Relaxed point defects in SrHf2N3 (P-3m1)

Each is one defect in a periodic cell, named by the atoms that it adds and removes. Nearby atoms may have rearranged, and its site needn't be the most stable one. Unless it was free, the lattice is the bulk crystal's, which may come from another functional.

One N vacancy (Hf18N26Sr9), relaxed in r2SCAN:
53
Lattice="9.842 0 0 -4.921 8.5235 0 4.921 2.8412 8.5408" pbc="T T T"
Sr 3.286 0.009 0
Sr 6.556 0.009 0
Sr 1.651 2.841 0
Sr 4.921 2.841 0
Sr 8.192 2.841 0
Sr 0 5.682 0.02
Sr 3.286 5.673 0
Sr 6.556 5.673 0
N 1.626 0.939 1.839
N 4.921 0.949 1.813
N 8.216 0.939 1.839
N 0 3.781 1.8
N 3.283 3.787 1.813
N 6.559 3.787 1.813
N -1.647 6.633 1.8
N 1.647 6.633 1.8
N 4.921 6.646 1.839
Hf 3.277 1.892 2.925
Hf 6.565 1.892 2.925
Hf 9.842 1.96 2.898
Hf 1.658 4.725 2.946
Hf 4.921 4.74 2.925
Hf 8.184 4.725 2.946
Hf 3.223 7.543 2.898
Hf 6.619 7.543 2.898
Hf 0 7.597 2.946
N 1.64 2.841 4.27
N 4.921 2.841 4.263
N 8.202 2.841 4.27
N 3.281 5.682 4.27
N 6.561 5.682 4.27
N 9.842 5.682 4.278
N -1.64 8.523 4.27
N 1.64 8.523 4.27
Hf 3.263 3.798 5.594
Hf 6.579 3.798 5.594
Hf 9.842 3.784 5.616
Hf 1.644 6.632 5.616
Hf 4.921 6.563 5.643
Hf 8.198 6.632 5.616
Hf 0 9.45 5.594
Hf 3.223 9.504 5.643
Hf 6.619 9.504 5.643
N 4.921 4.743 6.741
N 8.204 4.736 6.727
N 11.48 4.736 6.727
N 3.295 7.585 6.702
N 6.547 7.585 6.702
N 9.842 7.574 6.727
N 1.647 10.414 6.741
N 4.921 10.401 6.702
N 8.195 10.414 6.741
Sr 4.921 2.841 8.521
